Relaxed structures from a DFT study of interstitial C in Ge4Se3S (P-1)

They can include metastable forms and reference structures, such as a clean host or a free molecule. Learned potentials proposed many of the starting structures, and made any amorphous part.

A periodic cell (CGe32S8Se24, charge +4), relaxed in HSE06:
65
Lattice="-11.7588 0.0165 -0.0215 3.5389 -2.9523 -10.8487 -3.7098 -11.5476 0.0072" pbc="T T T"
Ge -3.749 -10.314 -9.87
Ge -11.806 -13.425 -9.841
Ge -5.929 -13.315 -9.474
Ge -1.112 -7.779 -9.466
Ge -6.959 -7.537 -9.515
Ge -9.223 -10.577 -9.404
Ge 1.419 -4.998 -9.364
Se -2.47 -13.901 -9.252
Se -0.1 -10.975 -9.265
Ge -4.479 -4.703 -9.308
Se -6.151 -10.8 -9.192
Se -9.453 -8.038 -9.232
Se -3.643 -7.891 -9.228
Se -1.084 -5.27 -9.114
Se -7.017 -5 -9.14
Se -8.361 -13.732 -8.977
S -3.249 -10.784 -7.274
Ge -2.896 -13.011 -7.067
Ge -0.997 -10.719 -7.071
Se -7.737 -2.152 -7.127
S -8.952 -10.775 -7.001
Se -6.591 -7.844 -6.99
S -9.96 -5.291 -7.029
S -3.981 -5.088 -6.969
Se -0.621 -8.342 -6.851
Se -1.487 -2.224 -6.896
Ge -9.778 -7.737 -6.716
Ge -4.044 -7.489 -6.658
Ge -6.563 -10.378 -6.641
Ge -7.636 -4.883 -6.64
Ge -1.581 -4.842 -6.636
Ge -8.874 -13.124 -6.46
C -12.786 -12.61 -6.194
Ge -8.713 -1.371 -4.213
Ge -3.047 -1.238 -4.177
Ge -4.373 -9.723 -4.057
Ge -10.251 -9.585 -4.064
Ge -7.869 -6.941 -4.125
Ge -2.031 -6.932 -4.108
Ge -5.372 -3.985 -4.121
Ge 0.381 -4.003 -4.104
Se -4.289 -12.292 -3.881
Se -10.138 -12.246 -3.904
S -8.883 -3.608 -3.884
S -7.853 -9.33 -3.789
S -1.987 -9.335 -3.797
Se -11.264 -6.504 -3.812
Se -5.36 -6.539 -3.84
S -2.982 -3.617 -3.776
Se -9.449 -0.662 -2.01
Se -3.546 -0.699 -1.693
Se -4.901 -9.388 -1.569
Se -10.776 -9.346 -1.583
Se -2.467 -6.495 -1.611
Se -8.376 -6.407 -1.618
Se -11.805 -3.609 -1.646
Se -5.896 -3.618 -1.624
Ge -13.284 -9.686 -1.515
Ge -7.436 -9.725 -1.431
Ge -4.968 -6.832 -1.35
Ge -2.578 -3.958 -1.392
Ge -8.418 -3.867 -1.38
Ge -0.156 -1.111 -1.445
Ge -10.891 -6.796 -1.307
Ge -6.004 -1.118 -1.307

A periodic cell (CGe32S8Se24, charge +3, net moment 1 μB), relaxed in HSE06:
65
Lattice="-11.7588 0.0165 -0.0215 3.5389 -2.9523 -10.8487 -3.7098 -11.5476 0.0072" pbc="T T T"
Ge -0.285 -13.294 -10.183
Ge -6.018 -13.406 -9.508
Ge -1.064 -7.73 -9.457
Ge -6.956 -7.626 -9.531
Ge -9.292 -10.621 -9.44
Ge -3.486 -10.586 -9.426
Ge 1.357 -4.866 -9.423
Ge -4.549 -4.768 -9.373
Se -2.569 -13.874 -9.198
Se -6.01 -10.888 -9.192
Se -0.086 -10.933 -9.209
Se -9.431 -8.087 -9.239
Se -3.571 -8.053 -9.205
Se -7.062 -5.084 -9.202
Se -8.525 -13.807 -9.097
Se -1.148 -5.208 -9.149
S -9.946 -5.278 -7.082
S -3.037 -10.959 -7.041
S -8.891 -10.907 -7.04
Se -6.541 -7.985 -7.035
S -4.091 -5.165 -7.03
Se -1.845 -2.212 -7.013
Se -0.647 -8.138 -6.937
Ge -0.698 -10.644 -6.773
Ge -3.043 -13.371 -6.717
Ge -6.5 -10.525 -6.709
Ge -9.873 -7.671 -6.74
Ge -4.019 -7.578 -6.717
Ge -7.58 -5.044 -6.72
Ge -1.73 -4.756 -6.702
Se -7.741 -2.441 -6.668
Ge -8.784 -13.263 -6.575
C -8.461 -2.397 -4.924
Ge -12.373 -12.096 -4.254
Ge -7.812 -6.927 -4.169
Ge -5.308 -4 -4.161
Ge 0.228 -4.027 -4.18
Ge -4.345 -9.725 -4.085
Ge -10.082 -9.537 -4.086
Ge -2.119 -6.892 -4.074
S -8.932 -3.794 -4.121
Ge -3.065 -1.196 -4.129
Se -4.277 -12.268 -3.868
Se -9.981 -12.051 -3.837
Se -11.353 -6.467 -3.825
Se -5.323 -6.522 -3.774
S -7.739 -9.288 -3.7
S -2.012 -9.287 -3.724
S -2.946 -3.599 -3.735
Se -9.346 -0.69 -1.86
Se -8.365 -6.378 -1.685
Se -11.768 -3.582 -1.695
Se -5.92 -3.564 -1.685
Se -10.748 -9.281 -1.607
Se -2.462 -6.456 -1.563
Se -3.51 -0.679 -1.633
Se -4.913 -9.307 -1.54
Ge -13.236 -9.698 -1.423
Ge -8.392 -3.895 -1.375
Ge -0.088 -1.096 -1.435
Ge -7.444 -9.715 -1.319
Ge -10.864 -6.74 -1.311
Ge -2.539 -3.926 -1.327
Ge -5.997 -1.049 -1.301
Ge -4.964 -6.727 -1.242

A periodic cell (CGe32S8Se24, charge +2), relaxed in DD-RSH-CAM:
65
Lattice="-11.7588 0.0165 -0.0215 3.5389 -2.9523 -10.8487 -3.7098 -11.5476 0.0072" pbc="T T T"
Ge -11.893 -13.366 -9.655
Ge -5.779 -13.486 -9.514
Ge -1.17 -7.644 -9.485
Ge -4.582 -4.872 -9.484
Ge -9.336 -10.59 -9.388
Ge -3.46 -10.501 -9.415
Ge -7.001 -7.674 -9.45
Ge 1.212 -4.765 -9.417
Se -8.376 -13.877 -9.323
Se -1.328 -5.11 -9.274
Se -2.611 -13.733 -9.25
Se -5.956 -10.962 -9.225
Se -0.113 -10.878 -9.211
Se -9.484 -8.053 -9.114
Se -3.666 -7.958 -9.146
Se -7.059 -5.131 -9.083
S -10.385 -4.992 -7.059
Se -7.787 -2.149 -7.061
Ge -5.39 -2.029 -7.061
S -8.803 -11.231 -6.973
S -3.04 -10.852 -7.036
Se -6.613 -8.126 -6.957
Se -0.762 -7.974 -6.988
S -4.104 -4.952 -7.016
Se -1.709 -2.266 -7.016
Ge -2.95 -13.26 -6.716
Ge -6.413 -10.694 -6.714
Ge -0.655 -10.497 -6.696
Ge -1.221 -4.785 -6.712
Ge -4.163 -7.611 -6.585
Ge -10.071 -7.344 -6.64
Ge -7.309 -4.604 -6.594
C -5.299 -3.902 -6.203
Ge -10.227 -9.706 -4.189
Ge -4.301 -9.747 -4.155
Ge -7.981 -6.915 -4.193
Ge -5.001 -4.168 -4.196
Ge -6.777 -12.652 -4.115
Ge -2.009 -6.936 -4.121
Ge 0.425 -3.96 -4.12
Ge -9.018 -1.116 -4.14
Se -10.185 -12.241 -3.906
Se -5.333 -6.539 -3.914
S -8.972 -3.544 -3.855
Se -4.278 -12.27 -3.82
S -1.943 -9.361 -3.796
S -7.852 -9.321 -3.801
Se -11.251 -6.484 -3.835
S -2.862 -3.579 -3.76
Se -5.965 -3.544 -2.03
Se -10.753 -9.368 -1.684
Se -4.885 -9.334 -1.672
Se -8.322 -6.436 -1.66
Se -3.552 -0.652 -1.652
Se -2.408 -6.492 -1.588
Se -11.801 -3.578 -1.627
Se -9.421 -0.667 -1.637
Ge -13.279 -9.668 -1.453
Ge -8.485 -3.908 -1.538
Ge -6.048 -1.04 -1.457
Ge -7.419 -9.653 -1.434
Ge -10.813 -6.845 -1.31
Ge -4.906 -6.822 -1.282
Ge -2.538 -3.973 -1.288
Ge -0.158 -1.061 -1.303

A periodic cell (CGe32S8Se24, charge +1, net moment 1 μB), relaxed in DD-RSH-CAM:
65
Lattice="-11.7588 0.0165 -0.0215 3.5389 -2.9523 -10.8487 -3.7098 -11.5476 0.0072" pbc="T T T"
Ge -11.785 -13.381 -9.563
Ge -5.845 -13.457 -9.485
Ge -1.145 -7.659 -9.494
Ge -7.013 -7.573 -9.5
Ge -4.58 -4.773 -9.502
Ge -9.313 -10.458 -9.368
Ge -3.471 -10.544 -9.388
Ge 1.222 -4.752 -9.441
Se -2.539 -13.732 -9.265
Se -1.323 -5.125 -9.298
Se -8.373 -13.827 -9.161
Se -5.974 -10.933 -9.171
Se -0.097 -10.867 -9.231
Se -3.636 -7.992 -9.168
Se -9.514 -7.887 -9.23
Se -7.067 -5.041 -9.121
S -10.394 -4.976 -7.075
S -2.991 -10.88 -7.031
S -8.945 -10.803 -7.039
Se -6.597 -7.97 -6.996
Se -0.728 -7.987 -7.002
S -4.131 -5.073 -7.03
Se -1.649 -2.291 -7.006
Se -7.696 -2.108 -7.005
Ge -2.883 -13.294 -6.745
Ge -6.628 -10.519 -6.692
Ge -0.601 -10.517 -6.726
Ge -10.029 -7.343 -6.725
Ge -1.183 -4.802 -6.733
Ge -5.207 -2.022 -6.721
Ge -4.122 -7.613 -6.642
Ge -7.33 -4.586 -6.632
C -5.339 -4.108 -6.174
Ge -4.319 -9.788 -4.175
Ge -10.265 -9.681 -4.193
Ge -7.967 -6.922 -4.182
Ge -5.012 -4.321 -4.184
Ge -3.088 -1.177 -4.219
Ge -9.042 -1.118 -4.16
Ge -2.007 -6.974 -4.137
Ge 0.412 -3.982 -4.125
Se -10.214 -12.22 -3.916
S -8.988 -3.55 -3.865
Se -4.296 -12.323 -3.833
S -1.955 -9.383 -3.786
S -7.876 -9.317 -3.819
Se -5.322 -6.668 -3.825
Se -11.251 -6.5 -3.824
S -2.889 -3.643 -3.78
Se -5.98 -3.576 -2.056
Se -10.764 -9.379 -1.66
Se -4.881 -9.408 -1.666
Se -8.33 -6.438 -1.656
Se -3.575 -0.671 -1.716
Se -2.403 -6.525 -1.593
Se -11.81 -3.591 -1.639
Se -9.452 -0.676 -1.639
Ge -8.49 -3.913 -1.547
Ge -6.056 -1.059 -1.477
Ge -13.291 -9.681 -1.427
Ge -7.422 -9.683 -1.445
Ge -10.823 -6.855 -1.291
Ge -2.543 -4.012 -1.284
Ge -0.193 -1.068 -1.317
Ge -4.886 -6.912 -1.208

A periodic cell (CGe32S8Se24), relaxed in DD-RSH-CAM:
65
Lattice="-11.7588 0.0165 -0.0215 3.5389 -2.9523 -10.8487 -3.7098 -11.5476 0.0072" pbc="T T T"
Ge -11.743 -13.393 -9.501
Ge -5.866 -13.447 -9.471
Ge -1.125 -7.677 -9.486
Ge -7.013 -7.535 -9.515
Ge -4.579 -4.765 -9.529
Ge -3.493 -10.575 -9.358
Ge 1.216 -4.738 -9.445
Se -2.516 -13.72 -9.269
Ge -9.331 -10.379 -9.33
Se -9.53 -7.801 -9.293
Se -1.333 -5.142 -9.321
Se -0.108 -10.858 -9.24
Se -3.615 -8.02 -9.168
Se -8.36 -13.839 -9.128
Se -6.011 -10.929 -9.129
Se -7.062 -5.022 -9.123
S -4.118 -5.113 -7.063
S 1.316 -4.97 -7.064
S -2.969 -10.905 -7.018
S -9.071 -10.561 -7.014
Se -0.696 -8.001 -6.999
Se -6.581 -7.928 -7.006
Se -1.629 -2.304 -7.001
Se -7.666 -2.107 -6.988
Ge -2.853 -13.327 -6.753
Ge -12.325 -10.526 -6.758
Ge -9.995 -7.323 -6.773
Ge -1.211 -4.825 -6.756
Ge -6.764 -10.464 -6.661
Ge -4.104 -7.587 -6.659
Ge -7.325 -4.643 -6.603
Ge -5.108 -2.089 -6.622
C -5.338 -4.148 -6.204
Ge -3.067 -1.189 -4.264
Ge -4.315 -9.801 -4.178
Ge -10.291 -9.678 -4.187
Ge -7.97 -6.934 -4.202
Ge -5.003 -4.358 -4.229
Ge -9.047 -1.116 -4.178
Ge -2.007 -6.98 -4.144
Ge 0.398 -3.981 -4.13
Se -10.223 -12.214 -3.914
S -9 -3.549 -3.874
Se -4.267 -12.332 -3.816
S -1.955 -9.381 -3.777
S -7.893 -9.329 -3.823
Se -5.317 -6.696 -3.815
Se -11.253 -6.5 -3.81
S -2.888 -3.663 -3.791
Se -5.976 -3.589 -2.096
Se -4.884 -9.421 -1.664
Se -8.333 -6.436 -1.663
Se -3.574 -0.678 -1.726
Se -10.763 -9.381 -1.639
Se -2.41 -6.531 -1.592
Ge -8.478 -3.911 -1.562
Se -11.808 -3.595 -1.643
Se -9.446 -0.675 -1.634
Ge -6.05 -1.072 -1.484
Ge -13.29 -9.685 -1.407
Ge -7.427 -9.699 -1.446
Ge -10.821 -6.853 -1.276
Ge -2.546 -4.017 -1.287
Ge -0.186 -1.071 -1.303
Ge -4.891 -6.928 -1.202

A periodic cell (CGe32S8Se24, charge -1, net moment 1 μB), relaxed in DD-RSH-CAM:
65
Lattice="-11.7588 0.0165 -0.0215 3.5389 -2.9523 -10.8487 -3.7098 -11.5476 0.0072" pbc="T T T"
Ge -5.811 -13.505 -9.632
Ge -11.76 -13.404 -9.585
Ge -6.917 -7.671 -9.56
Ge -1.036 -7.682 -9.514
Se -5.894 -10.973 -9.369
Ge -9.138 -10.7 -9.391
Ge -3.361 -10.616 -9.423
Ge -4.497 -4.901 -9.447
Ge 1.38 -4.726 -9.406
Se -8.31 -13.9 -9.328
Se -2.514 -13.729 -9.266
Se -9.382 -8.136 -9.273
Se -3.542 -8.053 -9.254
Se 0.046 -10.918 -9.215
Se -7.029 -5.148 -9.234
Se -1.144 -5.149 -9.216
C -8.567 -11.145 -7.453
S -3.133 -10.896 -7.086
Se -6.533 -8.109 -7.082
S -4.067 -5.211 -7.083
S -9.973 -4.96 -7.102
Se -1.76 -2.245 -7.086
Se -7.542 -2.135 -7.101
Se -0.593 -8.021 -7.025
Ge -8.714 -13.164 -6.942
Ge -6.574 -10.701 -6.948
Ge -9.777 -7.627 -6.801
Ge -4.008 -7.648 -6.756
Ge -7.62 -4.679 -6.753
Ge -2.965 -13.265 -6.749
Ge -12.251 -10.576 -6.747
Ge -1.692 -4.784 -6.733
S -9.653 -10.203 -6.499
Ge -4.328 -9.759 -4.184
Ge -1.993 -6.988 -4.182
Ge -11.302 -3.993 -4.193
Ge -5.438 -3.972 -4.203
Ge -8.986 -1.163 -4.19
Ge -3.107 -1.169 -4.245
Ge -7.911 -6.948 -4.148
Ge -10.206 -9.757 -3.993
Se -4.286 -12.303 -3.876
Se -5.382 -6.52 -3.877
S -3.053 -3.582 -3.855
Se -10.162 -12.294 -3.817
S -1.948 -9.382 -3.781
Se -11.244 -6.533 -3.821
S -8.922 -3.583 -3.845
S -7.84 -9.35 -3.733
Se -4.855 -9.385 -1.666
Se -2.455 -6.47 -1.694
Se -11.842 -3.597 -1.693
Se -5.949 -3.619 -1.684
Se -9.432 -0.694 -1.679
Se -3.53 -0.709 -1.695
Se -8.333 -6.449 -1.643
Se -10.757 -9.377 -1.508
Ge -8.477 -3.917 -1.461
Ge -2.608 -3.937 -1.479
Ge -13.289 -9.708 -1.412
Ge -7.363 -9.728 -1.381
Ge -4.948 -6.856 -1.366
Ge -0.174 -1.084 -1.363
Ge -10.832 -6.835 -1.289
Ge -6.016 -1.101 -1.334

A periodic cell (CGe32S8Se24, charge -2), relaxed in DD-RSH-CAM:
65
Lattice="-11.7588 0.0165 -0.0215 3.5389 -2.9523 -10.8487 -3.7098 -11.5476 0.0072" pbc="T T T"
Ge -5.785 -13.533 -9.601
Ge -11.762 -13.375 -9.581
Ge -6.942 -7.652 -9.559
Ge -9.101 -10.741 -9.505
Ge -1.029 -7.697 -9.5
Se -5.867 -10.991 -9.396
Ge -3.334 -10.641 -9.395
Ge -4.496 -4.918 -9.429
Ge 1.397 -4.724 -9.368
Se -8.285 -13.938 -9.326
Se -2.517 -13.721 -9.281
Se -9.391 -8.16 -9.275
Se 0.052 -10.897 -9.219
Se -3.535 -8.073 -9.25
Se -1.14 -5.154 -9.225
Se -7.04 -5.131 -9.231
C -8.591 -11.122 -7.59
S -3.133 -10.91 -7.07
Se -6.541 -8.101 -7.094
S -4.049 -5.23 -7.071
S -9.988 -4.922 -7.075
Se -1.736 -2.262 -7.058
Se -7.544 -2.113 -7.108
Ge -8.695 -13.109 -6.953
Ge -6.62 -10.712 -6.995
Se -0.602 -8.02 -7.012
Ge -2.936 -13.269 -6.757
Ge -12.172 -10.572 -6.751
Ge -9.764 -7.763 -6.796
Ge -4.014 -7.666 -6.76
Ge -7.65 -4.658 -6.754
Ge -1.666 -4.799 -6.741
S -9.631 -10.248 -6.483
Ge -6.844 -12.69 -4.241
Ge -4.324 -9.759 -4.193
Ge -1.979 -7.001 -4.213
Ge -11.292 -4.003 -4.208
Ge -5.454 -3.957 -4.198
Ge -8.988 -1.161 -4.187
Ge -7.923 -6.932 -4.143
Ge -10.252 -9.723 -3.97
Se -4.302 -12.296 -3.862
Se -5.389 -6.508 -3.874
S -3.075 -3.56 -3.853
Se -10.177 -12.28 -3.779
S -1.949 -9.383 -3.785
Se -11.234 -6.538 -3.832
S -8.919 -3.584 -3.838
S -7.866 -9.327 -3.711
Se -4.856 -9.374 -1.673
Se -2.453 -6.46 -1.723
Se -11.849 -3.595 -1.703
Se -5.958 -3.607 -1.678
Se -9.44 -0.695 -1.679
Se -3.548 -0.69 -1.687
Se -8.327 -6.447 -1.644
Se -10.762 -9.378 -1.471
Ge -8.483 -3.92 -1.451
Ge -2.615 -3.933 -1.483
Ge -13.288 -9.695 -1.385
Ge -7.37 -9.71 -1.368
Ge -4.943 -6.847 -1.369
Ge -0.175 -1.082 -1.355
Ge -10.838 -6.84 -1.272
Ge -6.032 -1.09 -1.304

A periodic cell (CGe32S8Se24, charge +4), relaxed in DD-RSH-CAM:
65
Lattice="-11.7588 0.0165 -0.0215 3.5389 -2.9523 -10.8487 -3.7098 -11.5476 0.0072" pbc="T T T"
Ge -11.808 -13.426 -9.867
Ge -3.745 -10.313 -9.876
Ge -5.935 -13.318 -9.488
Ge -1.109 -7.777 -9.479
Ge -6.96 -7.537 -9.527
Ge -9.217 -10.583 -9.407
Ge 1.425 -4.997 -9.367
Se -2.474 -13.903 -9.255
Se -0.093 -10.974 -9.269
Ge -4.475 -4.708 -9.31
Se -6.148 -10.8 -9.187
Se -9.455 -8.038 -9.234
Se -3.641 -7.889 -9.224
Se -1.082 -5.268 -9.113
Se -7.015 -4.998 -9.144
Se -8.367 -13.736 -8.972
S -3.252 -10.782 -7.275
Ge -2.903 -13.014 -7.062
Ge -0.997 -10.718 -7.07
Se -7.735 -2.154 -7.127
S -8.959 -10.775 -6.995
Se -6.593 -7.843 -6.992
S -9.96 -5.288 -7.026
S -3.984 -5.087 -6.963
Se -0.623 -8.328 -6.857
Se -1.51 -2.218 -6.905
Ge -9.784 -7.734 -6.709
Ge -6.57 -10.38 -6.626
Ge -4.043 -7.487 -6.645
Ge -7.636 -4.878 -6.63
Ge -1.585 -4.831 -6.626
Ge -8.876 -13.125 -6.44
C -12.784 -12.613 -6.192
Ge -8.712 -1.373 -4.204
Ge -3.032 -1.245 -4.189
Ge -4.373 -9.722 -4.07
Ge -10.254 -9.584 -4.071
Ge -7.866 -6.946 -4.139
Ge -2.026 -6.938 -4.12
Ge -5.374 -3.986 -4.135
Ge 0.382 -4.003 -4.114
Se -4.267 -12.293 -3.892
Se -10.132 -12.245 -3.899
S -8.885 -3.612 -3.878
S -7.856 -9.335 -3.793
S -1.986 -9.344 -3.804
Se -11.26 -6.505 -3.811
Se -5.355 -6.541 -3.842
S -2.985 -3.622 -3.782
Se -9.446 -0.663 -1.99
Se -3.548 -0.698 -1.697
Se -4.901 -9.387 -1.569
Se -10.774 -9.348 -1.577
Se -2.469 -6.493 -1.614
Se -8.375 -6.409 -1.62
Se -11.804 -3.611 -1.644
Se -5.895 -3.617 -1.626
Ge -13.286 -9.681 -1.513
Ge -7.439 -9.723 -1.428
Ge -2.581 -3.952 -1.389
Ge -8.419 -3.867 -1.368
Ge -0.159 -1.11 -1.437
Ge -10.892 -6.795 -1.294
Ge -4.971 -6.828 -1.339
Ge -6.005 -1.117 -1.286

A periodic cell (CGe32S8Se24, charge +3, net moment 1 μB), relaxed in DD-RSH-CAM:
65
Lattice="-11.7588 0.0165 -0.0215 3.5389 -2.9523 -10.8487 -3.7098 -11.5476 0.0072" pbc="T T T"
Ge -0.274 -13.302 -10.198
Ge -6.018 -13.404 -9.516
Ge -1.063 -7.728 -9.464
Ge -6.956 -7.625 -9.544
Ge -9.288 -10.624 -9.445
Ge -3.479 -10.595 -9.423
Ge 1.364 -4.87 -9.427
Ge -4.546 -4.771 -9.376
Se -2.559 -13.879 -9.192
Se -6.007 -10.883 -9.191
Se -0.084 -10.932 -9.233
Se -9.431 -8.084 -9.241
Se -3.572 -8.059 -9.202
Se -7.063 -5.082 -9.209
Se -8.526 -13.809 -9.099
Se -1.145 -5.203 -9.145
S -9.942 -5.281 -7.079
S -3.029 -10.96 -7.034
S -8.901 -10.909 -7.036
Se -6.545 -7.986 -7.038
S -4.092 -5.161 -7.023
Se -1.848 -2.211 -7.011
Se -0.648 -8.133 -6.937
Ge -0.681 -10.649 -6.782
Ge -6.51 -10.529 -6.699
Ge -9.874 -7.672 -6.732
Ge -4.019 -7.574 -6.707
Ge -7.577 -5.041 -6.717
Ge -1.732 -4.754 -6.689
Se -7.746 -2.437 -6.665
Ge 0.669 -1.824 -6.713
Ge -8.798 -13.269 -6.556
C -8.466 -2.395 -4.912
Ge -12.396 -12.089 -4.242
Ge -7.811 -6.924 -4.182
Ge -5.309 -4.001 -4.172
Ge 0.235 -4.022 -4.193
Ge -4.348 -9.722 -4.105
Ge -10.087 -9.54 -4.097
Ge -2.116 -6.894 -4.079
S -8.938 -3.798 -4.115
Ge -3.055 -1.199 -4.14
Se -4.261 -12.264 -3.874
Se -9.988 -12.056 -3.836
Se -11.349 -6.467 -3.826
Se -5.318 -6.525 -3.778
S -7.744 -9.286 -3.709
S -2.016 -9.287 -3.727
S -2.947 -3.602 -3.739
Se -9.346 -0.7 -1.829
Se -8.366 -6.381 -1.688
Se -11.768 -3.585 -1.694
Se -5.918 -3.559 -1.689
Se -10.746 -9.28 -1.606
Se -4.915 -9.303 -1.551
Se -2.46 -6.455 -1.563
Se -3.512 -0.677 -1.636
Ge -13.238 -9.699 -1.417
Ge -8.394 -3.892 -1.373
Ge -0.091 -1.097 -1.424
Ge -7.446 -9.711 -1.321
Ge -10.864 -6.738 -1.303
Ge -2.54 -3.922 -1.322
Ge -6 -1.046 -1.291
Ge -4.966 -6.724 -1.231

A periodic cell (CGe32S8Se24, charge -1, net moment 1 μB), relaxed in HSE06:
65
Lattice="-11.7588 0.0165 -0.0215 3.5389 -2.9523 -10.8487 -3.7098 -11.5476 0.0072" pbc="T T T"
Ge -1.021 -7.734 -9.615
Ge -6.967 -7.632 -9.574
Ge -11.718 -13.439 -9.513
Ge -5.835 -13.444 -9.539
Ge -3.409 -10.68 -9.439
Ge -9.288 -10.49 -9.425
Se -1.103 -5.203 -9.365
Ge -4.349 -4.927 -9.384
Ge 1.427 -4.853 -9.423
Se -8.297 -13.917 -9.264
Se -3.518 -8.137 -9.323
Se -9.477 -7.951 -9.285
Se -2.463 -13.846 -9.239
Se -5.938 -10.922 -9.22
Se -0.049 -10.922 -9.21
Se -6.919 -5.132 -9.239
C -3.773 -5.376 -7.452
S -2.993 -10.982 -7.078
S -8.885 -10.73 -7.104
Se -0.668 -8.032 -7.079
Se -6.456 -7.922 -7.099
S -10.099 -5.104 -7.114
Se -1.727 -2.334 -7.083
Ge -1.783 -4.928 -6.954
Se -7.547 -2.24 -7.045
Ge -3.918 -7.396 -6.946
Ge -6.534 -10.462 -6.753
Ge -9.93 -7.469 -6.785
Ge -7.455 -4.812 -6.759
Ge -4.978 -1.855 -6.807
Ge 0.791 -1.869 -6.763
Ge -0.615 -10.568 -6.742
S -4.861 -4.437 -6.502
Ge -10.223 -9.767 -4.179
Ge -4.355 -9.75 -4.181
Ge -2.018 -6.951 -4.219
Ge -7.896 -6.948 -4.168
Ge -11.294 -3.973 -4.193
Ge -8.955 -1.205 -4.185
Ge -3.117 -1.184 -4.138
Ge -5.414 -3.981 -3.985
Se -4.304 -12.296 -3.863
Se -11.251 -6.514 -3.889
Se -10.161 -12.302 -3.814
S -7.844 -9.366 -3.824
S -1.971 -9.363 -3.838
Se -5.37 -6.517 -3.81
S -8.914 -3.601 -3.797
S -3.046 -3.584 -3.727
Se -10.753 -9.372 -1.689
Se -4.862 -9.399 -1.675
Se -8.35 -6.465 -1.676
Se -2.447 -6.482 -1.687
Se -11.821 -3.596 -1.688
Se -9.42 -0.678 -1.711
Se -3.538 -0.673 -1.649
Ge -13.276 -9.696 -1.491
Se -5.966 -3.609 -1.51
Ge -7.386 -9.694 -1.449
Ge -10.846 -6.846 -1.382
Ge -2.566 -3.959 -1.381
Ge -8.494 -3.936 -1.412
Ge -0.152 -1.087 -1.373
Ge -4.93 -6.884 -1.333
Ge -6.035 -1.069 -1.302

A periodic cell (CGe32S8Se24, charge -1, net moment 1 μB), relaxed in DD-RSH-CAM:
65
Lattice="-11.7588 0.0165 -0.0215 3.5389 -2.9523 -10.8487 -3.7098 -11.5476 0.0072" pbc="T T T"
Ge -5.832 -13.448 -9.551
Ge -1.017 -7.735 -9.63
Ge -6.966 -7.634 -9.584
Ge -11.71 -13.444 -9.527
Ge -3.412 -10.679 -9.439
Ge -9.294 -10.487 -9.418
Se -1.099 -5.203 -9.367
Ge -4.343 -4.931 -9.389
Ge 1.434 -4.846 -9.421
Se -8.298 -13.914 -9.264
Se -3.516 -8.13 -9.326
Se -9.478 -7.943 -9.286
Se -2.458 -13.831 -9.245
Se -5.944 -10.926 -9.226
Se -0.06 -10.928 -9.207
Se -6.918 -5.132 -9.235
C -3.772 -5.375 -7.451
S -2.982 -10.988 -7.074
S -8.888 -10.738 -7.093
Se -0.675 -8.023 -7.077
Se -6.458 -7.914 -7.092
S -10.097 -5.111 -7.106
Se -1.739 -2.34 -7.08
Se -7.556 -2.234 -7.045
Ge -3.919 -7.394 -6.94
Ge -1.779 -4.932 -6.946
Ge -9.93 -7.479 -6.768
Ge -4.983 -1.857 -6.799
Ge 0.786 -1.879 -6.755
Ge -12.366 -10.545 -6.745
Ge -6.535 -10.457 -6.744
Ge -7.457 -4.806 -6.746
S -4.859 -4.433 -6.497
Ge -10.218 -9.77 -4.184
Ge -4.353 -9.75 -4.194
Ge -7.901 -6.941 -4.181
Ge -2.022 -6.947 -4.236
Ge -11.292 -3.973 -4.203
Ge -8.957 -1.202 -4.202
Ge -3.116 -1.178 -4.146
Ge -5.411 -3.987 -3.991
Se -4.297 -12.297 -3.868
Se -11.25 -6.517 -3.896
Se -10.159 -12.31 -3.812
S -7.838 -9.361 -3.836
S -1.968 -9.36 -3.846
Se -5.367 -6.524 -3.815
S -8.912 -3.596 -3.801
S -3.045 -3.58 -3.731
Se -10.757 -9.374 -1.684
Se -4.864 -9.397 -1.675
Se -8.347 -6.472 -1.67
Se -2.445 -6.487 -1.686
Se -11.819 -3.599 -1.685
Se -9.419 -0.684 -1.714
Se -3.539 -0.679 -1.641
Ge -13.282 -9.699 -1.492
Ge -7.392 -9.694 -1.452
Se -5.963 -3.608 -1.506
Ge -10.848 -6.845 -1.376
Ge -2.569 -3.958 -1.379
Ge -8.495 -3.938 -1.411
Ge -0.153 -1.086 -1.364
Ge -4.931 -6.879 -1.325
Ge -6.037 -1.066 -1.287
